Relaxed structures: P-3m1 SrMg2Sb2(10-11) on Fd-3m La2Zr2O7(110)

4 cells of SrMg2Sb2(10-11) on 2 of La2Zr2O7(110), with [01-1-1] along [001]; the film is strained by +3.9% and −4.9% in the plane and +0.6% along its normal. The learned potential PET-MAD placed the film on the substrate, for up to three pairs of terminations. DFT then relaxed up to 6 Å on each side of the interface, with the rest of the substrate held and the rest of the film rigid, and the same atoms of each slab alone.

The interface (40 La, 56 Mg, 140 O, 56 Sb, 28 Sr and 40 Zr atoms), relaxed in r2SCAN+rVV10:
360
Lattice="0 10.7837 0 -15.2505 0 0 0 0 60.48" pbc="T T F"
O -13.551 8.136 7.886
O -9.325 8.134 7.891
O -5.926 8.136 7.886
O -1.7 8.134 7.891
La -11.441 9.623 8.114
La -3.816 9.623 8.114
Zr -7.626 9.255 8.211
Zr 0 9.255 8.211
O -13.758 0.008 8.438
O -9.119 0.007 8.437
O -6.133 0.008 8.438
O -1.494 0.007 8.437
O -11.437 0.68 9.759
O -3.811 0.68 9.759
La -13.323 6.744 9.891
La -9.553 6.744 9.886
La -5.698 6.744 9.891
La -1.928 6.744 9.886
O -11.441 8.34 9.925
O -3.816 8.34 9.925
O -7.625 2.134 9.98
O 0 2.134 9.98
O -11.438 5.228 9.969
O -3.812 5.228 9.969
O -7.625 5.549 10.038
O 0 5.549 10.038
O -15.248 8.571 10.044
O -7.623 8.571 10.044
Zr -13.441 1.202 10.055
Zr -9.435 1.199 10.054
Zr -5.816 1.202 10.055
Zr -1.81 1.199 10.054
O -12.997 2.711 11.431
O -9.882 2.712 11.427
O -5.372 2.711 11.431
O -2.257 2.712 11.427
O -13.654 10.747 11.577
O -9.223 10.748 11.579
O -6.028 10.747 11.577
O -1.598 10.748 11.579
Zr -11.439 4.118 11.737
La -7.627 4.053 11.732
Zr -3.814 4.118 11.737
La -0.002 4.053 11.732
La -11.439 9.314 11.967
La -3.813 9.314 11.967
Zr -7.625 9.361 11.958
Zr 0 9.361 11.958
O -13.009 5.39 12.241
O -9.87 5.387 12.246
O -5.384 5.39 12.241
O -2.245 5.387 12.246
O -13.654 8.108 12.219
O -9.223 8.105 12.215
O -6.028 8.108 12.219
O -1.598 8.105 12.215
O -11.438 0 13.777
O -3.813 0 13.777
La -13.344 1.348 13.777
La -9.532 1.348 13.777
La -5.719 1.348 13.777
La -1.906 1.348 13.777
O -7.625 2.696 13.777
O 0 2.696 13.777
O -11.438 3.158 13.777
O -3.813 3.158 13.777
O -7.625 5.854 13.777
O 0 5.854 13.777
Zr -13.344 6.74 13.777
Zr -9.532 6.74 13.777
Zr -5.719 6.74 13.777
Zr -1.906 6.74 13.777
O -11.438 7.626 13.777
O -3.813 7.626 13.777
O -7.625 10.322 13.777
O 0 10.322 13.777
O -13.017 5.392 15.356
O -9.858 5.392 15.356
O -5.392 5.392 15.356
O -2.233 5.392 15.356
O -13.671 8.088 15.356
O -9.205 8.088 15.356
O -6.046 8.088 15.356
O -1.579 8.088 15.356
Zr -11.438 4.044 15.683
La -7.625 4.044 15.683
Zr -3.813 4.044 15.683
La 0 4.044 15.683
La -11.438 9.436 15.683
Zr -7.625 9.436 15.683
La -3.813 9.436 15.683
Zr 0 9.436 15.683
O -13.671 0 16.01
O -9.205 0 16.01
O -6.046 0 16.01
O -1.579 0 16.01
O -13.017 2.696 16.01
O -9.858 2.696 16.01
O -5.392 2.696 16.01
O -2.233 2.696 16.01
O -11.438 0.462 17.589
O -3.813 0.462 17.589
Zr -13.344 1.348 17.589
Zr -9.532 1.348 17.589
Zr -5.719 1.348 17.589
Zr -1.906 1.348 17.589
O -7.625 2.234 17.589
O 0 2.234 17.589
O -11.438 4.93 17.589
O -3.813 4.93 17.589
O -7.625 5.392 17.589
O 0 5.392 17.589
La -13.344 6.74 17.589
La -9.532 6.74 17.589
La -5.719 6.74 17.589
La -1.906 6.74 17.589
O -11.438 8.088 17.589
O -3.813 8.088 17.589
O -7.625 8.55 17.589
O 0 8.55 17.589
O -13.671 0 19.169
O -9.205 0 19.169
O -6.046 0 19.169
O -1.579 0 19.169
O -13.017 2.696 19.169
O -9.858 2.696 19.169
O -5.392 2.696 19.169
O -2.233 2.696 19.169
Zr -11.438 4.044 19.496
La -7.625 4.044 19.496
Zr -3.813 4.044 19.496
La 0 4.044 19.496
La -11.438 9.436 19.496
Zr -7.625 9.436 19.496
La -3.813 9.436 19.496
Zr 0 9.436 19.496
O -13.017 5.392 19.822
O -9.858 5.392 19.822
O -5.392 5.392 19.822
O -2.233 5.392 19.822
O -13.671 8.088 19.822
O -9.205 8.088 19.822
O -6.046 8.088 19.822
O -1.579 8.088 19.822
O -11.438 0 21.402
O -3.813 0 21.402
La -13.344 1.348 21.402
La -9.532 1.348 21.402
La -5.719 1.348 21.402
La -1.906 1.348 21.402
O -7.625 2.696 21.402
O 0 2.696 21.402
O -11.438 3.158 21.402
O -3.813 3.158 21.402
O -7.625 5.854 21.402
O 0 5.854 21.402
Zr -13.344 6.74 21.402
Zr -9.532 6.74 21.402
Zr -5.719 6.74 21.402
Zr -1.906 6.74 21.402
O -11.438 7.626 21.402
O -3.813 7.626 21.402
O -7.625 10.322 21.402
O 0 10.322 21.402
O -13.017 5.374 22.941
O -5.377 5.371 22.92
O -2.243 5.382 22.917
O -6.042 8.11 22.943
O -9.879 5.423 22.976
O -13.667 8.095 22.978
O -9.229 8.11 22.966
O -1.583 8.093 22.996
La -11.446 9.289 23.22
La -3.789 9.309 23.218
Zr -7.64 9.37 23.249
Zr -0.005 9.36 23.279
Zr -11.441 4.122 23.44
La -7.63 4.055 23.408
Zr -3.791 4.101 23.41
La -0.014 4.11 23.411
O -6.024 10.749 23.633
O -9.249 10.766 23.577
O -1.62 10.764 23.605
O -9.824 2.741 23.677
O -5.372 2.693 23.711
O -2.197 2.738 23.693
O -13.615 10.747 23.678
O -12.975 2.695 23.776
Zr -5.801 1.24 25.119
Zr -9.398 1.265 25.079
Zr -1.78 1.272 25.096
O -7.668 5.515 25.117
O -0.062 5.574 25.143
La -5.695 6.698 25.119
O -7.635 8.51 25.136
Zr -13.411 1.248 25.156
O -15.214 2.162 25.23
O -7.591 2.183 25.236
O -11.446 5.182 25.226
O -3.791 5.188 25.179
O -15.22 8.711 25.214
La -9.577 6.681 25.285
La -13.376 6.75 25.341
O -11.451 8.28 25.285
O -3.825 8.362 25.271
O -3.79 0.85 25.446
La -1.987 6.746 25.414
O -11.39 0.841 25.49
O -8.975 10.711 26.536
O -1.486 0.074 26.704
O -6.045 10.666 26.698
O -13.64 0.067 26.965
Zr -7.485 9.184 26.999
La -11.179 9.777 27.038
La -3.671 9.846 27.057
O -6.095 7.622 27.204
Zr -0.08 9.278 27.157
O -14.044 7.711 27.433
O -1.822 8.297 27.35
O -9.293 8.268 27.486
Mg -13.549 0.822 28.836
Mg -5.861 6.534 28.841
Mg -1.919 3.56 29.251
Mg -9.415 8.694 29.434
Sb -14.385 3.325 29.636
Sb -3.078 5.99 29.622
Sr -14.528 6.612 29.556
Sb -10.633 0.55 29.82
Sb -7.44 4.374 30.048
Sr -7.103 1.209 30.069
Sb -3.61 1.492 30.105
Sr -10.89 3.781 30.13
Sb -6.682 8.858 30.092
Sb -15.056 9.707 30.328
Sb -11.261 6.932 30.399
Sr -3.069 9.074 30.466
Mg -4.744 4.066 31.018
Mg -0.838 1.379 31.146
Mg -8.413 6.655 31.249
Mg -12.323 9.417 31.182
Mg -14.077 3.618 32.522
Mg -2.618 6.187 32.514
Mg -10.284 0.896 32.631
Mg -6.427 9.074 32.814
Sb -7.495 0.749 33.441
Sb -11.293 3.378 33.411
Sb -15.112 6.068 33.363
Sb -3.623 8.721 33.509
Sr -3.968 1.212 33.662
Sr -7.774 3.923 33.659
Sr -11.667 6.582 33.702
Sr -0.132 9.27 33.716
Sb -0.528 1.71 33.988
Sb -4.341 4.406 33.988
Sb -8.153 7.102 33.988
Sb -11.966 9.798 33.988
Mg -12.99 1.48 34.803
Mg -1.552 4.176 34.803
Mg -5.365 6.872 34.803
Mg -9.177 9.567 34.803
Mg -7.144 1.016 36.247
Mg -10.957 3.712 36.247
Mg -14.769 6.408 36.247
Mg -3.331 9.104 36.247
Sb -4.354 0.786 37.06
Sb -8.167 3.482 37.06
Sb -11.979 6.178 37.06
Sb -0.541 8.874 37.06
Sr -0.876 1.297 37.344
Sr -4.689 3.993 37.344
Sr -8.501 6.689 37.344
Sr -12.314 9.385 37.344
Sb -12.649 1.804 37.629
Sb -1.211 4.5 37.629
Sb -5.023 7.196 37.629
Sb -8.836 9.892 37.629
Mg -9.86 1.574 38.444
Mg -13.673 4.27 38.444
Mg -2.235 6.965 38.444
Mg -6.048 9.662 38.444
Mg -4.014 1.11 39.888
Mg -7.827 3.806 39.888
Mg -11.639 6.502 39.888
Mg -0.201 9.198 39.888
Sb -1.224 0.88 40.701
Sb -5.037 3.576 40.701
Sb -8.849 6.272 40.701
Sb -12.662 8.968 40.701
Sr -12.996 1.391 40.985
Sr -1.559 4.087 40.985
Sr -5.371 6.783 40.985
Sr -9.184 9.479 40.985
Sb -9.519 1.898 41.27
Sb -13.331 4.594 41.27
Sb -1.894 7.29 41.27
Sb -5.706 9.986 41.27
Mg -6.73 1.668 42.085
Mg -10.543 4.364 42.085
Mg -14.355 7.06 42.085
Mg -2.918 9.755 42.085
Mg -0.884 1.204 43.528
Mg -4.697 3.9 43.528
Mg -8.509 6.596 43.528
Mg -12.322 9.292 43.528
Sb -13.345 0.974 44.342
Sb -1.907 3.67 44.342
Sb -5.719 6.366 44.342
Sb -9.532 9.062 44.342
Sr -9.867 1.485 44.626
Sr -13.679 4.181 44.626
Sr -2.241 6.877 44.626
Sr -6.054 9.573 44.626
Sb -6.389 1.992 44.911
Sb -10.201 4.688 44.911
Sb -14.014 7.384 44.911
Sb -2.576 10.08 44.911
Mg -3.6 1.762 45.726
Mg -7.413 4.458 45.726
Mg -11.226 7.154 45.726
Mg -15.038 9.85 45.726
Mg -13.005 1.298 47.169
Mg -1.567 3.994 47.169
Mg -5.379 6.69 47.169
Mg -9.192 9.386 47.169
Sb -10.215 1.068 47.983
Sb -14.027 3.764 47.983
Sb -2.59 6.46 47.983
Sb -6.402 9.156 47.983
Sr -6.768 1.577 48.276
Sr -10.581 4.273 48.276
Sr -14.393 6.969 48.276
Sr -2.955 9.665 48.276
Sb -3.271 2.097 48.555
Sb -7.084 4.793 48.555
Sb -10.897 7.489 48.555
Sb -14.709 10.185 48.555
Mg -0.462 1.892 49.38
Mg -4.274 4.588 49.38
Mg -8.087 7.284 49.38
Mg -11.899 9.979 49.38
Mg -9.866 1.488 50.777
Mg -13.679 4.184 50.777
Mg -2.241 6.88 50.777
Mg -6.054 9.576 50.777
Sb -7.104 1.221 51.673
Sb -10.917 3.917 51.673
Sb -14.73 6.612 51.673
Sb -3.292 9.308 51.673
Sr -3.653 1.682 51.839
Sr -7.466 4.378 51.839
Sr -11.278 7.074 51.839
Sr -15.091 9.77 51.839
Sb -0.134 2.166 52.233
Sb -3.947 4.861 52.233
Sb -7.759 7.557 52.233
Sb -11.572 10.253 52.233
Mg -12.608 1.952 52.629
Mg -1.17 4.648 52.629
Mg -4.983 7.344 52.629
Mg -8.795 10.04 52.629

The strained slab of P-3m1 SrMg2Sb2(10-11) alone (56 Mg, 56 Sb and 28 Sr atoms), relaxed in r2SCAN+rVV10:
140
Lattice="0 10.7837 0 -15.2505 0 0 0 0 38.4" pbc="T T F"
Mg -13.367 0.834 7.556
Mg -1.929 3.53 7.557
Mg -5.741 6.226 7.558
Mg -9.554 8.921 7.555
Sb -10.594 0.616 7.952
Sb -14.406 3.313 7.952
Sb -2.968 6.008 7.954
Sb -6.781 8.706 7.95
Sr -7.049 1.105 8.348
Sr -10.865 3.8 8.348
Sr -14.676 6.496 8.348
Sr -3.234 9.193 8.348
Sb -3.616 1.566 8.513
Sb -7.427 4.262 8.512
Sb -11.241 6.958 8.511
Sb -15.053 9.654 8.513
Mg -0.855 1.298 9.412
Mg -4.667 3.993 9.413
Mg -8.48 6.69 9.411
Mg -12.291 9.387 9.412
Mg -10.259 0.893 10.807
Mg -14.073 3.589 10.807
Mg -2.634 6.284 10.807
Mg -6.447 8.98 10.806
Sb -7.455 0.686 11.633
Sb -11.268 3.382 11.633
Sb -15.08 6.077 11.633
Sb -3.643 8.774 11.633
Sr -3.947 1.209 11.911
Sr -7.76 3.904 11.911
Sr -11.571 6.601 11.911
Sr -0.135 9.296 11.911
Sb -0.51 1.718 12.203
Sb -4.323 4.414 12.203
Sb -8.135 7.11 12.203
Sb -11.948 9.806 12.203
Mg -12.972 1.488 13.018
Mg -1.534 4.184 13.018
Mg -5.347 6.88 13.018
Mg -9.159 9.575 13.018
Mg -7.126 1.024 14.462
Mg -10.938 3.72 14.462
Mg -14.751 6.416 14.462
Mg -3.313 9.112 14.462
Sb -4.336 0.794 15.275
Sb -8.149 3.49 15.275
Sb -11.961 6.186 15.275
Sb -0.523 8.882 15.275
Sr -0.858 1.305 15.56
Sr -4.67 4.001 15.56
Sr -8.483 6.697 15.56
Sr -12.296 9.393 15.56
Sb -12.631 1.812 15.844
Sb -1.193 4.508 15.844
Sb -5.005 7.204 15.844
Sb -8.818 9.9 15.844
Mg -9.842 1.582 16.659
Mg -13.655 4.278 16.659
Mg -2.217 6.973 16.659
Mg -6.029 9.669 16.659
Mg -3.996 1.118 18.103
Mg -7.809 3.814 18.103
Mg -11.621 6.51 18.103
Mg -0.183 9.206 18.103
Sb -1.206 0.888 18.916
Sb -5.019 3.584 18.916
Sb -8.831 6.28 18.916
Sb -12.644 8.976 18.916
Sr -12.978 1.399 19.201
Sr -1.54 4.095 19.201
Sr -5.353 6.791 19.201
Sr -9.166 9.487 19.201
Sb -9.501 1.906 19.485
Sb -13.313 4.602 19.485
Sb -1.875 7.298 19.485
Sb -5.688 9.994 19.485
Mg -6.712 1.676 20.3
Mg -10.525 4.372 20.3
Mg -14.337 7.068 20.3
Mg -2.9 9.764 20.3
Mg -0.866 1.212 21.744
Mg -4.679 3.908 21.744
Mg -8.491 6.604 21.744
Mg -12.304 9.3 21.744
Sb -13.327 0.982 22.557
Sb -1.889 3.678 22.557
Sb -5.701 6.374 22.557
Sb -9.514 9.07 22.557
Sr -9.848 1.493 22.842
Sr -13.661 4.189 22.842
Sr -2.223 6.885 22.842
Sr -6.036 9.581 22.842
Sb -6.371 2 23.126
Sb -10.183 4.696 23.126
Sb -13.996 7.392 23.126
Sb -2.558 10.088 23.126
Mg -3.582 1.77 23.941
Mg -7.395 4.466 23.941
Mg -11.207 7.162 23.941
Mg -15.02 9.858 23.941
Mg -12.987 1.306 25.385
Mg -1.549 4.002 25.385
Mg -5.361 6.698 25.385
Mg -9.174 9.394 25.385
Sb -10.197 1.076 26.198
Sb -14.009 3.772 26.198
Sb -2.571 6.468 26.198
Sb -6.384 9.164 26.198
Sr -6.75 1.585 26.491
Sr -10.563 4.281 26.491
Sr -14.375 6.977 26.491
Sr -2.937 9.673 26.491
Sb -3.253 2.105 26.77
Sb -7.066 4.801 26.77
Sb -10.879 7.497 26.77
Sb -14.691 10.193 26.77
Mg -0.444 1.9 27.595
Mg -4.256 4.596 27.595
Mg -8.069 7.292 27.595
Mg -11.881 9.988 27.595
Mg -9.848 1.496 28.992
Mg -13.661 4.192 28.992
Mg -2.223 6.888 28.992
Mg -6.036 9.584 28.992
Sb -7.086 1.229 29.889
Sb -10.899 3.925 29.889
Sb -14.711 6.62 29.889
Sb -3.274 9.316 29.889
Sr -3.635 1.69 30.054
Sr -7.448 4.386 30.054
Sr -11.26 7.082 30.054
Sr -15.073 9.778 30.054
Sb -0.116 2.174 30.448
Sb -3.928 4.869 30.448
Sb -7.741 7.565 30.448
Sb -11.554 10.261 30.448
Mg -12.59 1.96 30.845
Mg -1.152 4.656 30.845
Mg -4.965 7.352 30.845
Mg -8.777 10.048 30.845
